Relaxed surfaces of Bi3K3Ca2Sr2F20 (Cmmm)

Miller indices refer to the conventional cell with roughly a = 5.7 Å, b = 28.1 Å, c = 5.8 Å. A slab's termination, or an adsorbate's site, needn't be the most stable one. Unless it was free, the lattice is the bulk crystal's, which may come from another functional.

A (151) slab (12 Bi, 8 Ca, 80 F, 12 K and 8 Sr atoms), relaxed in r2SCAN:
120
Lattice="8.1712 0 0 1.8929 17.3581 0 0 0 27.3328" pbc="T T F"
F 3.515 14.314 7.687
F 6.271 10.518 7.848
F 8.235 14.01 7.808
F 4.162 0.516 7.898
F 1.652 3.607 7.884
F 3.798 7.386 7.92
F 8.029 0.221 8.013
F 6.264 3.471 7.96
F 8.106 7.109 8.019
F 1.697 10.383 7.993
K 3.934 11.765 8.434
K 5.932 15.258 8.407
K 3.96 4.804 8.464
Sr 2.009 1.303 8.717
Sr 5.956 8.203 8.72
Ca 6.053 1.306 8.826
Bi 8.034 4.695 8.818
Ca 1.896 8.195 8.808
Bi 8.05 11.596 8.753
Bi 1.819 15.189 8.754
F 1.792 12.989 9.443
F 8.035 9.45 9.509
F 8.084 2.553 9.567
F 1.777 5.906 9.57
F 6.109 5.877 9.623
F 6.136 12.805 9.572
F 3.77 16.355 9.616
F 8.033 16.422 9.561
F 4.033 2.476 9.725
F 3.941 9.392 9.696
F 7.978 11.694 10.953
F 1.911 15.239 11.048
F 8.012 4.825 11.064
F 2.083 8.182 11.121
F 2.129 1.237 11.2
F 5.926 1.302 11.17
F 5.878 8.11 11.192
F 4.089 11.651 11.221
F 5.888 15.077 11.235
F 4.045 4.689 11.325
Bi 4.02 2.448 12.007
Sr 1.972 5.865 12.033
Ca 6.004 5.876 12.031
Bi 3.981 9.366 11.974
K 1.906 12.807 12.014
Bi 5.945 12.895 11.956
Ca 3.912 16.324 11.968
Sr 7.976 16.288 11.997
K 8.122 2.387 12.103
K 8.049 9.298 12.071
F 3.983 0.088 12.66
F 4.049 7.053 12.716
F 5.882 10.573 12.691
F 5.931 3.636 12.83
F 7.888 13.95 12.847
F 4.105 14.015 12.772
F 2.12 3.561 12.937
F 2.076 10.39 12.893
F 1.925 17.274 12.872
F 8.038 6.828 12.964
F 3.843 9.371 14.44
F 6.052 12.934 14.369
F 3.799 16.201 14.396
F 3.993 2.487 14.46
F 6.202 5.812 14.486
F 8.159 16.125 14.503
F 1.814 5.747 14.561
F 8.208 9.189 14.642
F 1.869 12.708 14.617
F 8.214 2.316 14.673
K 4.075 0.016 15.229
Sr 6.113 3.473 15.336
K 4.012 6.954 15.319
K 6.04 10.464 15.262
Sr 3.947 13.897 15.3
Ca 8.086 13.885 15.302
Bi 1.898 17.314 15.326
Ca 2.007 3.438 15.365
Bi 8.145 6.866 15.377
Bi 1.937 10.395 15.359
F 1.874 15.072 16.008
F 1.897 1.167 16.133
F 8.202 4.684 16.098
F 1.83 8.11 16.112
F 8.212 11.652 16.141
F 6.271 1.101 16.163
F 3.836 11.58 16.212
F 4.008 4.522 16.285
F 6.078 14.936 16.269
F 6.112 8.068 16.38
F 1.978 10.37 17.637
F 1.885 17.286 17.608
F 2.149 3.406 17.717
F 7.981 13.885 17.71
F 6.057 3.34 17.772
F 7.954 6.957 17.761
F 6.055 10.311 17.824
F 4.142 13.856 17.763
F 6.006 17.209 17.766
F 4.127 6.772 17.89
Ca 6.144 1.098 18.506
Ca 4.023 11.567 18.524
Bi 6.055 15.067 18.515
Sr 2.016 1.1 18.616
Bi 4.099 4.573 18.578
Bi 6.04 8.166 18.579
Sr 8.134 11.559 18.612
K 8.158 4.504 18.925
K 1.984 7.997 18.899
K 1.958 14.958 18.869
F 4.167 2.182 19.32
F 4.221 9.378 19.34
F 5.984 12.653 19.313
F 8.035 1.887 19.434
F 2.121 12.376 19.413
F 4.267 16.155 19.449
F 7.826 16.291 19.372
F 5.855 5.752 19.524
F 7.819 9.243 19.484
F 2.404 5.448 19.646

A (010) slab (3 Bi, 2 Ca, 20 F, 3 K and 2 Sr atoms), relaxed in r2SCAN:
30
Lattice="5.7354 0 0 0 5.8202 0 0 0 29.5956" pbc="T T F"
F 5.592 5.009 8.3
F 3.54 2.98 8.483
K 2.875 5.818 8.981
Bi 5.538 3.101 9.263
F 1.367 1.41 10.635
F 4.464 1.545 10.647
F 1.262 4.271 10.61
F 4.437 4.29 10.667
Ca 0.04 0.055 11.992
Sr 2.811 2.866 11.972
F 1.482 4.512 13.332
F 4.221 4.504 13.325
F 1.477 1.324 13.38
F 4.226 1.321 13.351
K 0 2.902 14.783
Bi 2.868 5.812 14.783
F 1.514 1.3 16.243
F 4.253 1.291 16.233
F 1.508 4.483 16.216
F 4.258 4.48 16.186
Sr 2.924 2.938 17.594
Ca 5.697 5.749 17.574
F 1.299 1.512 18.901
F 1.273 4.258 18.922
F 4.369 4.394 18.931
F 4.474 1.534 18.954
Bi 0.197 2.702 20.304
K 2.865 5.809 20.586
F 2.193 2.816 21.088
F 0.133 0.794 21.265

A (131) slab (9 Bi, 6 Ca, 60 F, 9 K and 6 Sr atoms), relaxed in r2SCAN with the first 34 atoms held:
90
Lattice="8.1712 0 0 -2.1328 15.315 0 0 0 27.3396" pbc="T T F"
F -0.232 14.021 11.524
F 4.138 13.976 11.625
F 0.02 4.686 11.811
Bi 0 0 12.149
K 4.086 0 12.149
F 4.005 4.572 12.072
F 2.033 10.743 12.227
F 6.018 10.629 12.488
F 1.901 1.339 12.674
F 6.271 1.294 12.775
Sr -0.06 11.932 12.901
Ca 4.026 11.936 12.903
F -0.163 7.301 12.966
F 4.188 7.197 13.205
F 6.011 13.238 13.317
F 2.04 13.125 13.576
K 2.013 8.545 13.651
Bi 6.098 8.561 13.658
F 2.184 3.832 13.765
F 5.987 3.79 13.861
F 4.197 9.89 14.181
F -0.171 9.848 14.277
K 0 5.135 14.391
Bi 4.086 5.12 14.385
F -0.027 0.556 14.467
F 4.173 0.443 14.726
F 5.996 6.484 14.838
Sr 2.073 1.749 15.142
Ca 6.158 1.745 15.14
F 2.175 6.379 15.077
F 3.913 12.386 15.268
F 0.112 12.342 15.369
F 4.166 3.051 15.555
F -0.02 2.937 15.816
F 5.791 0.158 7.831
F 2.205 0.047 7.964
K -0.049 1.56 8.288
F 6.152 12.481 8.518
Bi 3.985 1.428 8.572
F 1.873 12.282 8.739
F 5.841 2.66 9.005
F 2.158 2.716 9.085
F 3.62 9.087 9.08
Sr 4.048 13.479 9.169
F 0.169 8.704 9.3
Ca -0.165 13.483 9.263
K 6.043 10.103 9.645
F 1.918 14.892 9.702
F 6.04 14.813 9.861
F 6.413 5.547 10.045
Bi 1.961 10.171 9.979
F 1.817 5.477 10.204
K 4.059 6.779 10.43
F -0.034 11.481 10.489
F 3.872 11.427 10.568
F 3.991 2.083 10.706
Bi -0.011 6.748 10.73
F 0.02 2.084 10.952
F 1.937 8.215 11.151
Ca 1.984 3.397 11.329
Sr 6.112 3.391 11.342
F 6.233 8.045 11.288
F 6.148 8.99 15.923
Bi 2.035 13.626 15.907
F 2.01 8.97 16.11
K 6.106 13.629 16.083
F 0.134 14.962 16.467
F 3.938 15.055 16.463
Ca -0.026 10.282 16.557
Sr 4.125 10.293 16.631
F 3.947 5.693 16.753
F 0.095 5.725 16.856
F 1.985 11.557 17.044
Bi 2.011 7.003 17.297
F 6.255 11.267 17.267
F 6.246 2.333 17.437
F 1.953 2.165 17.633
K 6.114 7.003 17.637
F 0.242 8.397 17.885
F 3.783 8.288 18.012
Bi -0.024 3.626 18.07
F 2.03 14.208 18.213
K 4.088 3.647 18.402
Ca 2.302 0.217 18.645
F 1.804 5.035 18.743
F -1.883 14.698 18.669
Sr 6.206 0.359 18.816
F 6.487 4.726 18.899
F 4.069 1.238 19.542
F -0.272 2.02 19.588

A (111) slab (9 Bi, 6 Ca, 60 F, 9 K and 6 Sr atoms), relaxed in r2SCAN:
90
Lattice="8.1712 0 0 2.0128 14.1835 0 0 0 27.5539" pbc="T T F"
F 3.925 2.968 7.769
F 7.611 2.137 7.942
F 8.301 4.952 8.11
Sr 6.058 4.042 8.26
Ca 2.168 4.178 8.372
F 3.992 5.565 8.439
F 7.74 8.522 8.485
F 4.202 8.302 8.791
K 1.916 9.817 8.769
Bi 6.084 9.84 9.091
F 4.144 11.1 9.204
F 7.884 11.14 9.326
F 3.599 14.014 9.55
K 3.93 1.016 9.551
F 8.242 13.923 9.639
Bi 7.946 1.12 9.906
F 1.734 2.644 9.897
F 6.042 2.571 10.15
F 2.181 5.327 10.329
K 8.124 6.702 10.322
F 5.979 5.272 10.36
Bi 4.009 6.758 10.463
F 6.018 8.287 10.616
F 2.151 8.053 10.683
F 6.066 10.886 11.065
F 1.869 10.846 11.261
Sr 3.937 12.284 11.303
Ca 8.062 12.288 11.343
F 9.999 13.572 11.553
F 6.06 13.583 11.653
F 8.015 2.374 11.911
F 4.012 2.226 12.061
Sr 1.983 3.645 12.196
Ca 6.011 3.667 12.207
F 4.089 4.987 12.211
F 8.066 5.034 12.524
F 3.871 7.865 12.582
F 8.24 7.772 12.829
K 6.048 9.196 13.044
Bi 1.944 9.252 12.981
F 8.231 10.642 13.124
F 3.83 10.632 13.214
F 7.92 13.352 13.512
F 4.166 13.325 13.617
Bi 4.026 0.588 13.777
K 8.111 0.588 13.777
F 5.898 2.035 13.937
F 2.144 2.008 14.042
F 6.234 4.728 14.34
F 1.834 4.718 14.43
K 4.016 6.164 14.509
Bi 8.12 6.108 14.573
F 1.824 7.589 14.725
F 6.194 7.495 14.972
F 1.998 10.326 15.03
F 5.976 10.373 15.343
Ca 4.053 11.693 15.347
Sr 8.081 11.715 15.358
F 6.052 13.134 15.493
F 2.049 12.986 15.643
F 4.005 1.777 15.901
F 8.236 1.788 16.001
Ca 2.002 3.072 16.211
Sr 6.127 3.076 16.251
F 8.195 4.514 16.293
F 3.998 4.474 16.488
F 4.046 7.073 16.938
F 7.913 7.307 16.87
Bi 6.055 8.602 17.091
K 1.94 8.658 17.232
F 7.883 10.033 17.225
F 4.085 10.088 17.193
F 4.022 12.789 17.404
Bi 0.105 0.056 17.648
F 8.33 12.716 17.657
F 1.822 1.437 17.915
K 4.121 0.16 18.003
F 6.466 1.347 18.004
F 2.18 4.22 18.228
F 5.92 4.26 18.35
Bi 3.98 5.52 18.463
K 8.148 5.543 18.785
F 5.862 7.058 18.763
F 2.324 6.838 19.069
F 6.072 9.796 19.115
Ca 7.896 11.182 19.182
Sr 4.006 11.318 19.294
F 1.763 10.408 19.444
F 2.453 13.223 19.612
F 6.139 12.392 19.785
